Relaxed surfaces of RuGa2 (Fddd)

Miller indices refer to the conventional cell with roughly a = 4.7 Å, b = 8.2 Å, c = 8.7 Å. A slab's termination, or an adsorbate's site, needn't be the most stable one. Unless it was free, the lattice is the bulk crystal's, which may come from another functional.

A (131) slab (20 Ga and 10 Ru atoms), relaxed in r2SCAN:
30
Lattice="4.9425 0 0 1.5529 7.4514 0 0 0 24.1485" pbc="T T F"
Ga 1.404 2.4 7.301
Ga 4.923 4.889 7.251
Ru 3.915 7.414 7.433
Ga 1.484 6.94 7.467
Ga 3.803 1.968 7.852
Ru 2.514 4.591 7.885
Ga 1.19 0.856 9.532
Ru 5.042 3.417 9.497
Ga 3.955 5.926 9.53
Ga 2.56 3.047 10.04
Ru 3.704 0.583 10.132
Ga 1.462 5.556 10.06
Ga 5.05 1.935 11.79
Ga 3.907 4.393 11.8
Ru 2.794 6.885 11.809
Ru 1.442 4.035 12.339
Ga 5.271 6.527 12.348
Ga 2.575 1.534 12.359
Ru 3.921 2.886 14.016
Ga 0.122 0.421 14.108
Ga 2.773 5.364 14.088
Ga 1.493 2.612 14.617
Ga 5.223 4.994 14.618
Ru 2.584 0.052 14.652
Ga 3.823 1.501 16.296
Ru 1.722 6.329 16.264
Ru 5.263 3.506 16.716
Ga 2.752 3.981 16.682
Ga 1.279 1.069 16.848
Ga 4.255 6.031 16.898

A (101) slab (20 Ga and 10 Ru atoms), relaxed in r2SCAN:
30
Lattice="4.9425 0 0 0 8.1861 0 0 0 22.7221" pbc="T T F"
Ga 3.599 1.488 7.002
Ga 1.127 6.699 7.002
Ga 1.195 3.549 7.197
Ga 3.666 4.637 7.197
Ru 1.141 1.022 7.368
Ru 3.613 7.165 7.368
Ga 0.019 2.378 9.239
Ga 2.49 5.808 9.239
Ga 2.565 0.398 9.326
Ru 2.545 3.1 9.303
Ru 0.074 5.086 9.303
Ga 0.093 7.788 9.326
Ru 3.918 1.025 11.361
Ga 1.447 1.743 11.361
Ga 3.918 3.718 11.361
Ga 1.447 4.468 11.361
Ga 3.918 6.444 11.361
Ru 1.447 7.161 11.361
Ga 0.33 0.398 13.396
Ru 0.349 3.1 13.419
Ru 2.82 5.086 13.419
Ga 2.801 7.788 13.396
Ga 2.875 2.378 13.483
Ga 0.404 5.808 13.483
Ru 1.753 1.022 15.354
Ru 4.224 7.165 15.354
Ga 1.7 3.549 15.525
Ga 4.171 4.637 15.525
Ga 4.238 1.488 15.72
Ga 1.767 6.699 15.72
